Relaxed point defects in Ca2Bi2Te5 (P-3m1)

Each is one defect in a periodic cell, named by the atoms that it adds and removes. Nearby atoms may have rearranged, and its site needn't be the most stable one. Unless it was free, the lattice is the bulk crystal's, which may come from another functional.

One Te vacancy (Bi14Ca14Te34, charge +2), relaxed in r2SCAN+rVV10:
62
Lattice="-8.8747 7.6857 0 -11.0934 -3.8429 0 -2.2187 3.8429 17.8684" pbc="T T T"
Te -8.868 -0.025 0.004
Te -0.015 0.012 0.001
Te -15.52 3.827 0.009
Te -11.078 3.861 0.006
Te -6.658 3.843 0.057
Ca -11.093 -1.279 1.83
Ca -6.647 -1.314 1.824
Ca -8.909 2.506 1.784
Ca -17.773 2.619 1.777
Ca -13.268 2.577 1.821
Ca -4.364 2.555 1.771
Ca -11.125 6.431 1.82
Te -11.085 1.278 3.743
Te -2.22 1.277 3.732
Te -17.737 5.116 3.743
Te -15.497 1.237 3.762
Te -6.67 1.296 3.752
Te -13.301 5.118 3.756
Te -8.848 5.155 3.764
Bi -8.627 0.13 5.619
Bi -8.879 7.409 5.647
Bi -13.57 0.143 5.674
Bi -11.168 3.756 5.817
Bi -15.561 3.949 5.808
Bi -13.198 7.653 5.797
Bi -6.67 3.843 5.943
Te -13.387 2.548 7.487
Te -8.902 2.527 7.493
Te -4.439 2.567 7.505
Te -15.511 6.45 7.465
Te -11.071 6.352 7.477
Te -6.688 6.417 7.499
Te -15.515 1.286 10.424
Te -11.076 1.252 10.399
Te -6.637 1.285 10.423
Te -13.297 5.129 10.414
Te -8.862 5.122 10.418
Te -17.756 5.153 10.396
Te -11.05 8.99 10.392
Bi -13.308 -0.005 12.101
Bi -15.536 3.846 12.091
Bi -11.094 3.831 12.09
Bi -6.656 3.842 12.099
Bi -17.749 7.686 12.106
Bi -13.299 7.694 12.092
Bi -8.87 7.69 12.091
Te -13.321 2.573 14.142
Te -8.882 2.573 14.146
Te -4.444 2.562 14.145
Te -19.972 6.404 14.146
Te -15.525 6.406 14.147
Te -11.092 6.413 14.142
Te -6.665 6.413 14.143
Ca -11.094 1.275 15.98
Ca -17.754 5.121 15.994
Ca -13.298 5.131 15.984
Ca -8.882 5.13 15.992
Ca -4.446 5.13 15.978
Ca -15.536 8.965 15.987
Ca -11.091 8.972 15.994
Te -6.672 3.843 17.863
Te -15.509 3.858 17.861

One Te vacancy (Bi14Ca14Te34, charge -2), relaxed in r2SCAN+rVV10:
62
Lattice="-8.8747 7.6857 0 -11.0934 -3.8429 0 -2.2187 3.8429 17.8684" pbc="T T T"
Ca -11.119 -1.337 1.839
Ca -11.099 6.31 1.83
Ca -6.647 -1.269 1.877
Ca -17.788 2.545 1.914
Ca -8.893 2.491 1.913
Ca -13.396 2.551 1.9
Ca -4.43 2.623 1.882
Te -2.256 1.166 3.538
Te -6.597 1.319 3.64
Te -8.914 5.017 3.645
Te -15.56 1.316 3.694
Te -13.325 5.105 3.681
Te -17.755 5.17 3.655
Te -11.274 1.129 3.837
Bi -9.01 8.018 5.65
Bi -4.509 0.169 5.8
Bi -15.512 3.839 5.809
Bi -6.592 3.937 5.758
Bi -11.172 3.96 5.849
Bi -8.943 0.111 5.891
Bi -11.996 -0.446 6.344
Te -4.403 2.634 7.387
Te -6.724 6.503 7.382
Te -11.103 6.564 7.407
Te -13.343 2.644 7.458
Te -8.9 2.661 7.46
Te -15.62 6.457 7.464
Te -11.087 1.233 10.368
Te -15.517 1.267 10.378
Te -6.641 1.284 10.381
Te -17.764 5.133 10.381
Te -13.299 5.131 10.369
Te -8.861 5.128 10.396
Te -11.06 8.98 10.388
Bi -13.321 -0.019 12.086
Bi -15.525 3.817 12.056
Bi -11.099 3.832 12.052
Bi -6.651 3.824 12.076
Bi -17.745 7.683 12.077
Bi -13.333 7.658 12.073
Bi -8.87 7.682 12.09
Te -13.338 2.56 14.137
Te -8.9 2.563 14.142
Te -19.989 6.396 14.146
Te -15.545 6.401 14.147
Te -11.11 6.379 14.137
Te -6.661 6.404 14.144
Te -4.46 2.55 14.154
Ca -11.11 1.266 16.012
Ca -17.778 5.113 16.029
Ca -13.323 5.097 16.006
Ca -8.881 5.113 16.023
Ca -4.458 5.108 16.021
Ca -11.116 8.933 16.021
Ca -15.553 8.956 16.031
Te -15.538 3.845 17.833
Te -11.111 3.824 17.85
Te -6.667 3.838 17.843
Te -17.781 7.684 17.843
Te -8.908 7.665 17.845
Te -11.108 11.496 17.811
Te -13.339 7.605 17.86

One Te vacancy (Bi14Ca14Te34, charge +1, atomic moments summing to 0.5 μB), relaxed in r2SCAN+rVV10:
62
Lattice="-8.8747 7.6857 0 -11.0934 -3.8429 0 -2.2187 3.8429 17.8684" pbc="T T T"
Te -11.093 -3.84 0
Te -8.87 -0.003 0
Te -15.518 3.834 0.003
Te -6.655 3.848 0.027
Ca -11.089 -1.279 1.832
Ca -6.645 -1.292 1.828
Ca -8.887 2.549 1.815
Ca -4.416 2.545 1.81
Ca -17.742 2.589 1.808
Ca -13.28 2.573 1.827
Ca -11.112 6.419 1.824
Te -11.08 1.293 3.703
Te -2.228 1.277 3.696
Te -17.722 5.109 3.701
Te -13.304 5.12 3.728
Te -15.454 1.222 3.77
Te -6.711 1.267 3.76
Te -8.84 5.202 3.77
Bi -13.407 0.043 5.724
Bi -8.844 0.016 5.72
Bi -8.883 7.597 5.705
Bi -4.39 -0.017 5.775
Bi -11.134 3.795 5.79
Bi -15.555 3.901 5.79
Bi -6.669 3.831 5.865
Te -15.547 6.43 7.441
Te -11.085 6.389 7.443
Te -13.354 2.541 7.451
Te -8.908 2.519 7.457
Te -4.428 2.569 7.466
Te -6.696 6.419 7.461
Te -15.512 1.285 10.423
Te -11.074 1.253 10.406
Te -6.634 1.286 10.425
Te -17.752 5.148 10.404
Te -13.292 5.128 10.418
Te -8.858 5.126 10.422
Te -11.048 8.987 10.405
Bi -13.307 -0.004 12.106
Bi -15.533 3.843 12.093
Bi -11.091 3.834 12.093
Bi -6.653 3.842 12.101
Bi -17.746 7.685 12.107
Bi -13.299 7.692 12.095
Bi -8.866 7.688 12.099
Te -11.094 6.411 14.149
Te -13.321 2.572 14.152
Te -8.879 2.569 14.153
Te -4.444 2.564 14.153
Te -19.967 6.408 14.154
Te -15.523 6.407 14.151
Te -6.659 6.41 14.151
Ca -11.092 1.281 16
Ca -17.747 5.123 16.003
Ca -13.305 5.128 16.002
Ca -8.879 5.128 16
Ca -4.439 5.128 15.998
Ca -15.533 8.965 15.998
Ca -11.091 8.973 16.001
Te -15.525 3.848 17.865
Te -6.664 3.843 17.855
Te -13.299 7.699 17.865

One Te vacancy (Bi14Ca14Te34, charge -1, atomic moments summing to 0.7 μB), relaxed in r2SCAN+rVV10:
62
Lattice="-8.8747 7.6857 0 -11.0934 -3.8429 0 -2.2187 3.8429 17.8684" pbc="T T T"
Te -4.426 0 0.015
Te -11.094 3.831 0.003
Ca -11.082 -1.312 1.836
Ca -13.356 2.586 1.841
Ca -6.654 -1.275 1.88
Ca -8.84 2.548 1.856
Ca -17.752 2.556 1.896
Ca -4.424 2.591 1.884
Ca -11.062 6.383 1.887
Te -15.516 1.306 3.693
Te -11.141 1.273 3.655
Te -6.623 1.283 3.699
Te -2.184 1.28 3.695
Te -17.753 5.14 3.711
Te -13.308 5.127 3.698
Te -8.848 5.053 3.695
Bi -6.559 3.853 5.728
Bi -9.162 0.04 5.827
Bi -4.51 0.056 5.778
Bi -15.555 3.83 5.751
Bi -11.08 3.896 5.764
Bi -12.776 -0.142 5.891
Bi -8.945 7.825 5.89
Te -13.273 2.502 7.383
Te -8.886 2.574 7.407
Te -4.308 2.597 7.385
Te -15.678 6.435 7.394
Te -11.133 6.418 7.438
Te -6.681 6.414 7.419
Te -11.082 1.247 10.391
Te -15.52 1.276 10.404
Te -6.639 1.285 10.403
Te -17.768 5.139 10.396
Te -13.311 5.121 10.393
Te -8.866 5.122 10.409
Te -11.062 8.976 10.402
Bi -13.319 -0.009 12.097
Bi -15.542 3.83 12.081
Bi -11.106 3.834 12.076
Bi -6.664 3.834 12.092
Bi -17.755 7.683 12.094
Bi -13.321 7.678 12.09
Bi -8.878 7.683 12.098
Te -13.335 2.568 14.153
Te -8.89 2.565 14.157
Te -4.456 2.557 14.157
Te -19.98 6.403 14.156
Te -15.534 6.408 14.157
Te -11.101 6.391 14.155
Te -6.66 6.405 14.158
Ca -11.106 1.279 16.015
Ca -17.755 5.124 16.024
Ca -13.315 5.124 16.026
Ca -8.867 5.117 16.031
Ca -4.447 5.118 16.032
Ca -15.539 8.969 16.035
Ca -11.104 8.955 16.023
Te -15.527 3.848 17.856
Te -11.091 3.837 17.859
Te -17.77 7.697 17.853
Te -8.872 7.685 17.852
Te -11.094 11.513 17.852

One Ca vacancy (Bi14Ca13Te35, charge -2), relaxed in r2SCAN+rVV10:
62
Lattice="-8.8747 7.6857 0 -11.0934 -3.8429 0 -2.2187 3.8429 17.8684" pbc="T T T"
Te -4.434 -0.007 0.001
Te -11.103 3.845 0
Te -6.66 3.843 0.007
Te -15.529 3.85 0
Ca -6.711 -1.267 1.839
Ca -13.297 2.511 1.839
Ca -8.892 2.511 1.835
Ca -17.787 2.603 1.832
Ca -4.382 2.578 1.832
Ca -11.051 6.446 1.839
Te -15.54 1.284 3.688
Te -11.101 1.279 3.735
Te -6.642 1.293 3.681
Te -2.209 1.28 3.73
Te -17.741 5.118 3.742
Te -13.307 5.122 3.668
Te -8.865 5.106 3.684
Bi -13.304 0.031 5.737
Bi -8.868 -0.023 5.732
Bi -4.335 0.035 5.678
Bi -11.121 3.736 5.683
Bi -15.617 3.92 5.693
Bi -8.918 7.684 5.738
Bi -6.66 3.847 5.753
Te -11.114 -1.286 7.423
Te -13.302 2.551 7.433
Te -8.889 2.551 7.422
Te -4.456 2.564 7.421
Te -15.572 6.397 7.428
Te -11.121 6.418 7.432
Te -6.683 6.402 7.427
Te -15.513 1.286 10.422
Te -11.069 1.28 10.425
Te -6.636 1.284 10.418
Te -17.738 5.123 10.428
Te -13.295 5.134 10.42
Te -8.862 5.135 10.425
Te -11.072 8.976 10.429
Bi -13.303 -0.001 12.115
Bi -15.528 3.841 12.113
Bi -11.096 3.846 12.112
Bi -6.658 3.84 12.113
Bi -17.74 7.684 12.118
Bi -13.307 7.692 12.12
Bi -8.871 7.688 12.128
Te -13.321 2.569 14.153
Te -8.884 2.554 14.16
Te -4.454 2.578 14.163
Te -19.968 6.421 14.167
Te -15.524 6.411 14.165
Te -11.11 6.413 14.164
Te -6.661 6.396 14.162
Ca -15.535 8.968 16.038
Ca -11.129 1.305 16.088
Ca -17.741 5.115 16.051
Ca -13.314 5.089 16.09
Ca -8.897 5.114 16.055
Ca -4.407 5.146 16.09
Ca -11.096 8.989 16.054
Te -15.545 3.855 17.849
Te -11.091 3.849 17.858
Te -2.219 3.839 17.854

One Bi vacancy (Bi13Ca14Te35, charge -3), relaxed in r2SCAN+rVV10:
62
Lattice="-8.8747 7.6857 0 -11.0934 -3.8429 0 -2.2187 3.8429 17.8684" pbc="T T T"
Ca -11.096 -1.313 1.929
Ca -6.662 -1.279 1.906
Ca -4.433 2.545 1.911
Ca -17.77 2.583 1.932
Ca -13.304 2.557 1.877
Ca -8.854 2.562 1.906
Ca -11.05 6.42 1.938
Te -15.526 1.299 3.68
Te -11.1 1.266 3.677
Te -6.648 1.265 3.675
Te -2.236 1.285 3.699
Te -17.732 5.144 3.688
Te -13.279 5.106 3.675
Te -8.852 5.09 3.687
Bi -13.201 -0.068 5.821
Bi -8.955 -0.06 5.784
Bi -15.636 3.782 5.814
Bi -6.658 3.941 5.786
Bi -11.076 3.974 5.82
Bi -13.223 7.645 5.78
Te -11.088 -1.304 7.437
Te -4.412 2.521 7.426
Te -13.326 2.571 7.416
Te -8.872 2.595 7.429
Te -15.588 6.395 7.424
Te -6.684 6.391 7.429
Te -11.104 6.422 7.452
Te -15.502 1.283 10.375
Te -11.081 1.293 10.372
Te -6.631 1.289 10.403
Te -17.732 5.125 10.39
Te -13.294 5.125 10.378
Te -8.859 5.133 10.395
Te -11.069 8.975 10.394
Bi -13.321 0.017 12.067
Bi -15.512 3.847 12.067
Bi -11.095 3.828 12.066
Bi -6.645 3.856 12.078
Bi -17.762 7.687 12.074
Bi -13.297 7.674 12.079
Bi -8.87 7.689 12.091
Te -8.881 2.571 14.148
Te -13.323 2.567 14.16
Te -4.441 2.562 14.152
Te -19.97 6.412 14.159
Te -15.546 6.406 14.15
Te -11.098 6.414 14.157
Te -6.659 6.407 14.159
Ca -11.091 1.284 16.03
Ca -17.753 5.124 16.034
Ca -13.317 5.128 16.031
Ca -8.875 5.123 16.038
Ca -4.439 5.12 16.033
Ca -15.536 8.968 16.031
Ca -11.094 8.965 16.032
Te -13.309 -0.001 17.847
Te -15.529 3.839 17.848
Te -11.103 3.842 17.842
Te -6.648 3.837 17.848
Te -13.312 7.69 17.85
Te -8.871 7.692 17.846
Te -17.749 7.683 17.852

One Bi vacancy (Bi13Ca14Te35, charge -2, atomic moments summing to 0.6 μB), relaxed in r2SCAN+rVV10:
62
Lattice="-8.8747 7.6857 0 -11.0934 -3.8429 0 -2.2187 3.8429 17.8684" pbc="T T T"
Ca -11.095 -1.314 1.928
Ca -6.667 -1.286 1.909
Ca -4.429 2.544 1.906
Ca -17.77 2.583 1.929
Ca -13.305 2.558 1.875
Ca -8.859 2.568 1.9
Ca -11.055 6.422 1.936
Te -15.528 1.294 3.697
Te -11.098 1.266 3.697
Te -6.654 1.267 3.699
Te -2.236 1.289 3.72
Te -17.741 5.137 3.72
Te -13.281 5.103 3.697
Te -8.851 5.092 3.707
Bi -8.939 -0.06 5.781
Bi -13.226 -0.047 5.806
Bi -4.362 -0.018 5.764
Bi -15.616 3.795 5.807
Bi -11.055 3.949 5.795
Bi -6.657 3.915 5.785
Te -4.416 2.531 7.431
Te -13.313 2.577 7.422
Te -8.867 2.587 7.437
Te -15.574 6.399 7.434
Te -11.111 -1.267 7.47
Te -11.107 6.415 7.477
Te -6.656 6.371 7.463
Te -15.516 1.292 10.361
Te -11.081 1.28 10.359
Te -6.635 1.286 10.399
Te -17.733 5.125 10.385
Te -13.289 5.129 10.362
Te -8.856 5.127 10.39
Te -11.077 8.971 10.388
Bi -13.318 0.002 12.056
Bi -15.515 3.848 12.053
Bi -11.092 3.828 12.056
Bi -6.651 3.852 12.074
Bi -17.758 7.688 12.071
Bi -13.304 7.681 12.08
Bi -8.873 7.682 12.078
Te -13.316 2.57 14.139
Te -8.88 2.568 14.136
Te -4.438 2.565 14.138
Te -19.979 6.413 14.14
Te -15.544 6.406 14.137
Te -11.095 6.408 14.143
Te -6.658 6.413 14.143
Ca -11.093 1.284 16.028
Ca -17.752 5.125 16.032
Ca -13.315 5.126 16.029
Ca -8.873 5.124 16.036
Ca -4.437 5.124 16.03
Ca -15.535 8.968 16.028
Ca -11.096 8.963 16.031
Te -13.31 -0.001 17.853
Te -15.526 3.84 17.854
Te -11.102 3.841 17.851
Te -6.65 3.835 17.854
Te -17.752 7.683 17.858
Te -13.314 7.691 17.856
Te -8.869 7.693 17.852

One interstitial Te atom (Bi14Ca14Te36, charge -2), loosely relaxed in r2SCAN+rVV10:
64
Lattice="-8.8747 7.6857 0 -11.0934 -3.8429 0 -2.2187 3.8429 17.8684" pbc="T T T"
Te -11.093 3.846 0.011
Ca -6.617 -1.372 1.763
Ca -11.035 -1.213 1.766
Ca -13.372 2.526 1.841
Ca -8.825 2.526 1.842
Ca -17.861 2.606 1.776
Ca -4.45 2.575 1.833
Ca -11.098 6.474 1.85
Te -6.605 1.071 3.518
Te -15.761 1.351 3.515
Te -2.09 1.443 3.509
Te -17.745 5.157 3.516
Te -11.112 1.338 3.629
Te -13.264 5.073 3.64
Te -8.946 5.073 3.624
Bi -4.097 0.068 5.545
Bi -13.579 0.251 5.537
Bi -6.756 3.5 5.539
Bi -11.105 3.853 5.758
Bi -9.249 -0.149 5.885
Bi -15.565 4.177 5.876
Bi -8.525 7.487 5.868
Te -4.481 2.537 7.254
Te -6.596 5.737 7.336
Te -11.736 -0.944 7.366
Te -8.954 2.448 7.428
Te -13.426 2.655 7.383
Te -10.944 6.44 7.421
Te -14.917 6.694 7.364
Te -17.814 5.156 7.611
Te -6.663 1.27 10.448
Te -13.28 5.099 10.449
Te -8.858 5.143 10.438
Te -15.486 1.3 10.451
Te -11.049 1.278 10.451
Te -11.061 8.962 10.451
Te -17.692 5.129 10.849
Bi -13.294 -0.004 12.119
Bi -11.075 3.833 12.115
Bi -6.647 3.842 12.094
Bi -13.306 7.678 12.107
Bi -8.927 7.641 12.237
Bi -15.421 3.803 12.26
Bi -17.75 7.772 12.269
Te -4.446 2.562 14.147
Te -13.247 2.543 14.228
Te -8.852 2.618 14.224
Te -20 6.412 14.208
Te -15.506 6.42 14.208
Te -11.141 6.398 14.198
Te -6.661 6.375 14.19
Ca -11.066 1.277 16.045
Ca -17.755 5.106 16.005
Ca -4.442 5.123 16.012
Ca -8.868 5.156 16.046
Ca -15.501 8.972 16.047
Ca -11.135 8.965 16.04
Ca -13.314 5.135 16.065
Te -13.344 0.025 17.793
Te -6.642 3.845 17.812
Te -15.538 3.85 17.797
Te -11.062 3.857 17.798
Te -17.745 7.648 17.791
Te -8.896 7.706 17.809

One interstitial Ca atom (Bi14Ca15Te35, charge +2), relaxed in r2SCAN+rVV10:
64
Lattice="-8.8747 7.6857 0 -11.0934 -3.8429 0 -2.2187 3.8429 17.8684" pbc="T T T"
Te -13.311 0.002 0.004
Te -19.959 3.846 0.005
Te -15.519 3.837 0
Ca -11.085 -1.275 1.819
Ca -6.626 -1.289 1.804
Ca -8.891 2.549 1.802
Ca -17.737 2.556 1.812
Ca -13.304 2.565 1.842
Ca -4.442 2.579 1.802
Ca -11.094 6.405 1.812
Te -15.536 1.281 3.699
Te -11.082 1.262 3.701
Te -6.65 1.276 3.674
Te -2.237 1.293 3.66
Te -17.711 5.133 3.668
Te -13.285 5.132 3.701
Te -8.868 5.09 3.663
Bi -8.871 7.685 5.447
Bi -13.415 0.044 5.699
Bi -8.812 0.011 5.724
Bi -4.482 0.049 5.719
Bi -11.071 3.74 5.705
Bi -6.676 3.774 5.713
Bi -15.441 3.911 5.695
Te -11.121 -1.241 7.287
Te -11.142 6.369 7.297
Te -6.621 6.387 7.276
Te -8.882 2.538 7.445
Te -13.325 2.559 7.423
Te -4.472 2.563 7.445
Te -15.525 6.416 7.442
Ca -8.872 7.684 8.935
Te -15.495 1.278 10.417
Te -11.085 1.305 10.416
Te -6.638 1.281 10.444
Te -13.316 5.115 10.42
Te -8.85 5.077 10.58
Te -17.695 5.162 10.566
Te -11.13 8.981 10.586
Bi -13.292 0.068 12.148
Bi -15.482 3.793 12.142
Bi -11.159 3.83 12.141
Bi -8.895 0.103 12.158
Bi -6.551 3.797 12.163
Bi -13.398 7.617 12.172
Bi -8.878 7.685 12.417
Te -13.317 2.566 14.186
Te -8.886 2.58 14.16
Te -4.43 2.562 14.167
Te -19.975 6.434 14.199
Te -15.557 6.394 14.164
Te -11.128 6.395 14.198
Te -6.632 6.391 14.198
Ca -8.878 5.116 16.043
Ca -15.538 8.965 16.022
Ca -11.075 1.292 16.059
Ca -17.748 5.122 16.052
Ca -13.339 5.131 16.059
Ca -4.43 5.108 16.061
Ca -11.105 8.972 16.053
Te -11.092 3.842 17.864
Te -6.656 3.843 17.858
Te -13.323 7.691 17.864
Te -8.882 7.681 17.857

One interstitial Bi atom (Bi15Ca14Te35, charge +5), relaxed in r2SCAN+rVV10:
64
Lattice="-8.8747 7.6857 0 -11.0934 -3.8429 0 -2.2187 3.8429 17.8684" pbc="T T T"
Ca -11.101 -1.279 1.732
Ca -6.63 -1.313 1.709
Ca -8.92 2.478 1.653
Ca -17.701 2.575 1.712
Ca -4.442 2.553 1.722
Ca -11.104 6.441 1.704
Ca -13.28 2.566 1.755
Te -2.228 1.323 3.623
Te -8.859 5.079 3.56
Te -17.74 5.16 3.606
Te -13.266 5.157 3.638
Te -15.48 1.257 3.665
Te -11.075 1.284 3.677
Te -6.727 1.274 3.662
Bi -8.861 7.453 5.209
Bi -4.445 0.085 5.612
Bi -11.116 3.705 5.627
Bi -6.622 3.757 5.648
Bi -15.476 4.024 5.569
Bi -13.483 0.173 5.707
Bi -8.772 0.109 5.752
Te -11.126 6.39 7.197
Te -6.617 6.41 7.175
Te -8.841 2.629 7.382
Te -4.48 2.58 7.395
Te -13.39 2.669 7.363
Te -15.485 6.452 7.376
Te -11.144 -0.618 7.808
Bi -8.881 7.883 8.746
Te -11.062 1.073 10.108
Te -15.492 1.216 10.29
Te -6.658 1.252 10.312
Te -13.345 5.117 10.295
Te -8.829 5.165 10.376
Te -17.67 5.073 10.475
Te -11.153 8.897 10.507
Bi -13.327 -0.018 12.025
Bi -6.572 3.776 12.038
Bi -11.15 4.057 12.01
Bi -15.416 3.658 12.055
Bi -13.509 7.581 12.058
Bi -17.712 7.705 12.064
Bi -8.804 7.68 12.333
Te -13.266 2.537 14.01
Te -8.898 2.549 13.985
Te -4.415 2.555 13.992
Te -11.133 6.287 14.027
Te -15.592 6.365 14.022
Te -19.973 6.381 14.076
Te -6.621 6.351 14.074
Ca -8.863 5.066 15.948
Ca -15.547 8.959 15.904
Ca -11.047 1.257 15.954
Ca -17.764 5.079 15.98
Ca -13.36 5.084 15.972
Ca -4.408 5.108 15.967
Ca -11.101 8.979 15.976
Te -13.32 7.687 17.742
Te -13.285 -0.004 17.772
Te -15.536 3.828 17.789
Te -11.101 3.798 17.751
Te -6.655 3.83 17.758
Te -17.716 7.661 17.764
Te -8.901 7.654 17.776

One interstitial Bi atom (Bi15Ca14Te35, charge +3), relaxed in r2SCAN+rVV10:
64
Lattice="-8.8747 7.6857 0 -11.0934 -3.8429 0 -2.2187 3.8429 17.8684" pbc="T T T"
Ca -11.085 -1.273 1.723
Ca -6.622 -1.295 1.7
Ca -17.739 2.553 1.712
Ca -8.902 2.552 1.696
Ca -4.446 2.58 1.696
Ca -11.098 6.416 1.71
Ca -13.303 2.57 1.753
Te -15.539 1.277 3.614
Te -11.08 1.267 3.623
Te -6.658 1.278 3.601
Te -2.255 1.312 3.56
Te -17.704 5.136 3.559
Te -13.282 5.147 3.622
Te -8.881 5.083 3.556
Bi -8.879 7.688 5.275
Bi -8.792 -0.001 5.627
Bi -13.465 0.064 5.603
Bi -4.496 0.087 5.627
Bi -11.061 3.701 5.6
Bi -6.71 3.769 5.614
Bi -15.413 3.952 5.578
Te -11.13 -1.268 7.168
Te -11.125 6.378 7.183
Te -6.634 6.412 7.153
Te -13.332 2.569 7.323
Te -8.89 2.522 7.353
Te -4.497 2.581 7.353
Te -15.513 6.422 7.352
Bi -8.876 7.682 8.839
Te -15.464 1.259 10.318
Te -11.075 1.324 10.316
Te -6.63 1.276 10.347
Te -13.323 5.106 10.319
Te -17.714 5.149 10.492
Te -8.832 5.109 10.507
Te -11.114 8.967 10.528
Bi -15.468 3.757 12.05
Bi -11.172 3.841 12.049
Bi -13.25 0.081 12.065
Bi -8.901 0.144 12.077
Bi -6.495 3.777 12.074
Bi -13.424 7.577 12.095
Bi -8.865 7.685 12.397
Te -13.308 2.569 14.078
Te -8.886 2.58 14.055
Te -4.423 2.568 14.062
Te -19.959 6.443 14.125
Te -15.556 6.385 14.056
Te -11.134 6.392 14.116
Te -6.619 6.376 14.115
Ca -15.538 8.96 15.923
Ca -11.064 1.295 15.98
Ca -17.738 5.113 15.968
Ca -13.34 5.138 15.978
Ca -8.877 5.116 15.955
Ca -4.426 5.107 15.981
Ca -11.1 8.973 15.966
Te -13.3 0.006 17.781
Te -15.522 3.845 17.784
Te -11.09 3.844 17.774
Te -6.658 3.839 17.763
Te -17.732 7.673 17.774
Te -13.33 7.699 17.769
Te -8.883 7.68 17.762

One interstitial Bi atom (Bi15Ca14Te35, charge +2, atomic moments summing to 0.7 μB), relaxed in r2SCAN+rVV10:
64
Lattice="-8.8747 7.6857 0 -11.0934 -3.8429 0 -2.2187 3.8429 17.8684" pbc="T T T"
Ca -11.089 -1.276 1.72
Ca -6.639 -1.292 1.713
Ca -17.754 2.565 1.719
Ca -13.306 2.571 1.735
Ca -8.889 2.568 1.701
Ca -4.419 2.591 1.711
Ca -11.094 6.413 1.72
Te -15.55 1.315 3.585
Te -11.079 1.281 3.579
Te -6.633 1.299 3.566
Te -2.227 1.296 3.579
Te -17.733 5.14 3.577
Te -13.29 5.142 3.608
Te -8.88 5.111 3.58
Bi -8.881 7.705 5.413
Bi -13.433 0.086 5.585
Bi -8.816 0.05 5.616
Bi -4.51 0.077 5.619
Bi -11.077 3.718 5.603
Bi -6.677 3.781 5.601
Bi -15.44 3.946 5.586
Te -11.13 -1.162 7.156
Te -11.177 6.348 7.206
Te -6.571 6.366 7.198
Te -13.337 2.569 7.318
Te -8.881 2.554 7.344
Te -4.471 2.581 7.335
Te -15.54 6.438 7.344
Bi -8.872 7.688 8.838
Te -15.492 1.262 10.342
Te -11.085 1.289 10.33
Te -13.294 5.091 10.334
Te -6.628 1.275 10.355
Te -8.834 5.008 10.523
Te -17.658 5.181 10.468
Te -11.172 9.011 10.476
Bi -13.288 0.065 12.077
Bi -8.887 0.127 12.072
Bi -15.452 3.766 12.057
Bi -11.147 3.791 12.061
Bi -6.532 3.756 12.092
Bi -13.398 7.586 12.09
Bi -8.865 7.669 12.263
Te -13.332 2.547 14.11
Te -4.414 2.528 14.094
Te -8.888 2.561 14.098
Te -19.959 6.418 14.096
Te -15.548 6.388 14.068
Te -11.104 6.388 14.097
Te -6.643 6.39 14.096
Ca -15.536 8.958 15.94
Ca -11.078 1.276 15.973
Ca -17.745 5.116 15.957
Ca -13.324 5.136 15.963
Ca -8.873 5.12 15.955
Ca -4.45 5.095 15.966
Ca -11.083 8.962 15.958
Te -13.311 0.003 17.775
Te -15.518 3.843 17.767
Te -11.09 3.844 17.771
Te -6.663 3.842 17.776
Te -17.742 7.676 17.775
Te -13.32 7.697 17.766
Te -8.87 7.682 17.769

Te in place of one Ca atom (Bi14Ca13Te36, charge -2), relaxed in r2SCAN+rVV10:
63
Lattice="-8.8747 7.6857 0 -11.0934 -3.8429 0 -2.2187 3.8429 17.8684" pbc="T T T"
Te -4.467 -0.025 0.029
Te -15.567 3.815 0.027
Te -11.13 3.834 0.027
Te -6.694 3.817 0.026
Te -10.035 -0.063 1.576
Ca -6.936 -1.203 1.825
Ca -13.323 2.477 1.86
Ca -17.809 2.585 1.881
Ca -4.416 2.553 1.884
Ca -11.1 6.459 1.887
Ca -8.9 2.677 1.966
Te -15.567 1.27 3.745
Te -6.658 1.305 3.743
Te -13.384 5.131 3.695
Te -2.208 1.313 3.793
Te -8.924 5.178 3.782
Te -17.713 5.012 3.909
Te -11.242 1.41 3.993
Bi -4.38 0.052 5.683
Bi -8.901 -0.013 5.816
Bi -6.697 3.849 5.814
Bi -15.629 3.878 5.778
Bi -8.93 7.709 5.822
Bi -13.354 0.047 5.86
Bi -11.213 3.871 5.878
Te -11.139 -1.276 7.508
Te -4.541 2.536 7.485
Te -8.925 2.559 7.482
Te -15.583 6.404 7.457
Te -6.717 6.39 7.504
Te -11.171 6.484 7.518
Te -13.317 2.555 7.576
Te -15.505 1.248 10.396
Te -11.062 1.234 10.434
Te -6.634 1.221 10.413
Te -8.865 5.036 10.38
Te -17.716 5.097 10.385
Te -13.247 5.128 10.398
Te -11.085 8.948 10.403
Bi -15.475 3.83 12.047
Bi -8.869 7.606 12.026
Bi -13.325 -0.02 12.089
Bi -11.083 3.797 12.107
Bi -6.655 3.771 12.077
Bi -17.709 7.636 12.096
Bi -13.276 7.656 12.125
Te -6.548 6.424 14.047
Te -13.345 2.519 14.116
Te -8.856 2.515 14.107
Te -19.995 6.227 14.064
Te -11.099 6.386 14.124
Te -4.471 2.541 14.16
Te -15.503 6.373 14.17
Ca -11.167 0.962 15.878
Ca -8.645 5.279 15.88
Ca -17.772 5.117 16.016
Ca -4.417 5.102 16.089
Ca -15.564 8.943 16.056
Ca -11.14 8.921 16.051
Ca -13.335 5.026 16.163
Te -10.763 3.622 17.102
Te -15.689 3.823 17.813
Te -11.104 11.478 17.849
